Relaxed structures: Im-3m Li(110) on C2/m Nb2Se(001)

8 cells of Li(110) on 3 of Nb2Se(001), with [1-1-2] along [1-30]; the film is strained by +4.6% and +0.7% in the plane and −0.9% along its normal. The learned potential PET-MAD placed the film on the substrate, for up to three pairs of terminations. DFT then relaxed up to 6 Å on each side of the interface, with the rest of the substrate held and the rest of the film rigid, and the same atoms of each slab alone.

The interface (Li40Nb48Se24), relaxed in r2SCAN+rVV10:
112
Lattice="-5.1396 -6.9977 0 5.1396 -6.9977 0 0 0 40.96" pbc="T T F"
Se -0.004 -12.761 6.683
Se -1.717 -5.763 6.683
Se 1.709 -5.763 6.683
Nb -1.718 -10.77 6.903
Nb 1.709 -10.77 6.903
Nb -0.004 -3.773 6.903
Se -3.43 -8.759 7.075
Se -0.004 -8.759 7.075
Se 3.423 -8.759 7.075
Nb -3.428 -6.512 8.725
Nb -0.002 -6.512 8.725
Nb 3.424 -6.512 8.725
Nb -0.004 -11.076 8.946
Nb -1.717 -4.078 8.946
Nb 1.71 -4.078 8.946
Nb -1.717 -8.777 9.134
Nb 1.709 -8.777 9.134
Nb -0.004 -1.779 9.134
Nb 0 -13.385 11.051
Nb -1.713 -6.387 11.051
Nb 1.713 -6.387 11.051
Nb -1.713 -11.154 11.243
Nb 1.713 -11.154 11.243
Nb 0 -4.156 11.243
Nb -3.426 -8.759 11.456
Nb 0 -8.759 11.456
Nb 3.426 -8.759 11.456
Se -3.426 -6.427 13.041
Se 0 -6.427 13.041
Se 3.426 -6.427 13.041
Se -1.713 -9.424 13.446
Se 1.713 -9.424 13.446
Se 0 -2.426 13.446
Nb 0 -11.425 13.606
Nb -1.713 -4.428 13.606
Nb 1.713 -4.428 13.606
Nb -1.713 -10.387 15.893
Nb 1.713 -10.387 15.893
Nb 0 -3.39 15.893
Se 0 -12.389 16.053
Se -1.713 -5.391 16.053
Se 1.713 -5.391 16.053
Se -3.426 -8.388 16.458
Se 0 -8.388 16.458
Se 3.426 -8.388 16.458
Nb -3.426 -6.056 18.043
Nb 0 -6.056 18.043
Nb 3.426 -6.056 18.043
Nb 0 -10.659 18.256
Nb -1.713 -3.661 18.256
Nb 1.713 -3.661 18.256
Nb -1.706 -8.417 18.469
Nb 1.706 -8.422 18.471
Nb 0 -1.389 18.451
Nb -0.003 -13.013 20.368
Nb -1.651 -6.033 20.429
Nb 1.652 -6.034 20.424
Nb 1.734 -10.754 20.54
Nb -1.736 -10.748 20.528
Nb 0.002 -3.702 20.459
Nb 0 -8.353 20.746
Nb -3.415 -8.325 20.723
Nb 3.413 -8.33 20.726
Se 3.42 -6.067 22.436
Se -3.425 -6.032 22.43
Nb -0.035 -11.05 22.63
Nb -1.506 -4.136 22.648
Nb 1.546 -4.137 22.64
Se 0.007 -6.307 22.662
Se 0.004 -1.991 22.698
Se -1.818 -9.164 22.919
Se 1.808 -9.201 22.917
Li 0.014 -13.33 24.534
Li 2.406 -7.199 24.483
Li -2.293 -7.057 24.461
Li 0.002 -8.636 24.559
Li -1.979 -10.805 25.027
Li 1.96 -10.82 24.987
Li 0.08 -5.406 25.039
Li 0.059 -2.485 25.055
Li 0.176 -10.858 27.173
Li 3.03 -9.043 27.185
Li -2.235 -8.836 27.156
Li 0.404 -7.422 27.243
Li -4.724 -7.244 27.248
Li 2.892 -5.749 27.154
Li -2.092 -5.51 27.179
Li 0.61 -3.853 27.367
Li 0.538 -12.564 29.616
Li -2.031 -10.815 29.616
Li 0.539 -9.065 29.616
Li -2.031 -7.316 29.616
Li 3.108 -7.316 29.616
Li 0.539 -5.566 29.616
Li -2.031 -3.817 29.616
Li 0.538 -2.067 29.616
Li 0.537 -10.813 32.02
Li -2.033 -9.064 32.02
Li 3.106 -9.064 32.02
Li -4.603 -7.314 32.02
Li 0.537 -7.314 32.02
Li -2.033 -5.565 32.02
Li 3.107 -5.565 32.02
Li 0.537 -3.816 32.02
Li 0.53 -12.562 34.372
Li -2.04 -10.812 34.372
Li 0.53 -9.063 34.372
Li -2.04 -7.313 34.372
Li 3.1 -7.313 34.372
Li 0.53 -5.564 34.372
Li -2.04 -3.815 34.372
Li 0.53 -2.065 34.372

The strained slab of Im-3m Li(110) alone (Li40), relaxed in r2SCAN+rVV10:
40
Lattice="-5.1396 -6.9977 0 5.1396 -6.9977 0 0 0 23.04" pbc="T T F"
Li 0.027 -12.542 6.772
Li 0.033 -9.05 6.756
Li -2.54 -7.294 6.786
Li 2.605 -7.287 6.784
Li 0.032 -5.544 6.779
Li -2.538 -3.797 6.776
Li 2.6 -3.789 6.795
Li 0.029 -2.057 6.776
Li 0.336 -10.795 9.127
Li 2.922 -9.05 9.129
Li -2.222 -9.046 9.135
Li -4.788 -7.297 9.126
Li 0.341 -7.304 9.125
Li 2.916 -5.551 9.137
Li -2.219 -5.535 9.133
Li 0.356 -3.801 9.137
Li 0.542 -12.55 11.528
Li -2.028 -10.8 11.528
Li 0.542 -9.051 11.528
Li -2.028 -7.301 11.528
Li 3.111 -7.301 11.528
Li 0.542 -5.552 11.528
Li -2.028 -3.803 11.528
Li 0.542 -2.053 11.528
Li 0.54 -10.799 13.932
Li -2.03 -9.049 13.932
Li 3.11 -9.049 13.932
Li -4.6 -7.3 13.932
Li 0.54 -7.3 13.932
Li -2.03 -5.551 13.932
Li 3.11 -5.551 13.932
Li 0.54 -3.801 13.932
Li 0.533 -12.547 16.284
Li -2.037 -10.798 16.284
Li 0.533 -9.048 16.284
Li -2.037 -7.299 16.284
Li 3.103 -7.299 16.284
Li 0.533 -5.55 16.284
Li -2.037 -3.8 16.284
Li 0.533 -2.051 16.284
